Relaxed structures: RbTiOSe

In RbTiOSe, every Rb atom was replaced by K or Cs. Each began in the structure of RbTiOSe, and the atoms and the lattice relaxed within its symmetry.

RbTiOSe (Pmm2), spin-polarized, relaxed in PBE (VASP):
{"group": "Pmm2", "cell": {"a": 3.579, "b": 4.36, "c": 6.629}, "sites": [["O", "1c", 0.5, 0, 0.8491], ["Rb", "1d", 0.5, 0.5, 0.5712], ["Se", "1b", 0, 0.5, 0.1477], ["Ti", "1a", 0, 0, 0.9619]]}

KTiOSe (Pmm2), spin-polarized, relaxed in PBE (VASP):
{"group": "Pmm2", "cell": {"a": 3.564, "b": 4.304, "c": 6.343}, "sites": [["K", "1d", 0.5, 0.5, 0.5752], ["O", "1c", 0.5, 0, 0.8377], ["Se", "1b", 0, 0.5, 0.1584], ["Ti", "1a", 0, 0, 0.9586]]}

CsTiOSe (Pmm2), spin-polarized, unstable to distortion according to a learned potential, relaxed in PBE (VASP):
{"group": "Pmm2", "cell": {"a": 3.61, "b": 4.366, "c": 6.994}, "sites": [["Cs", "1d", 0.5, 0.5, 0.566], ["O", "1c", 0.5, 0, 0.8616], ["Se", "1b", 0, 0.5, 0.1391], ["Ti", "1a", 0, 0, 0.9632]]}

KTiOSe (Pmm2), held on the lattice of RbTiOSe, spin-polarized, relaxed in PBE (VASP):
{"group": "Pmm2", "cell": {"a": 3.58, "b": 4.36, "c": 6.63}, "sites": [["K", "1d", 0.5, 0.5, 0.5724], ["O", "1c", 0.5, 0, 0.8434], ["Se", "1b", 0, 0.5, 0.1537], ["Ti", "1a", 0, 0, 0.9605]]}
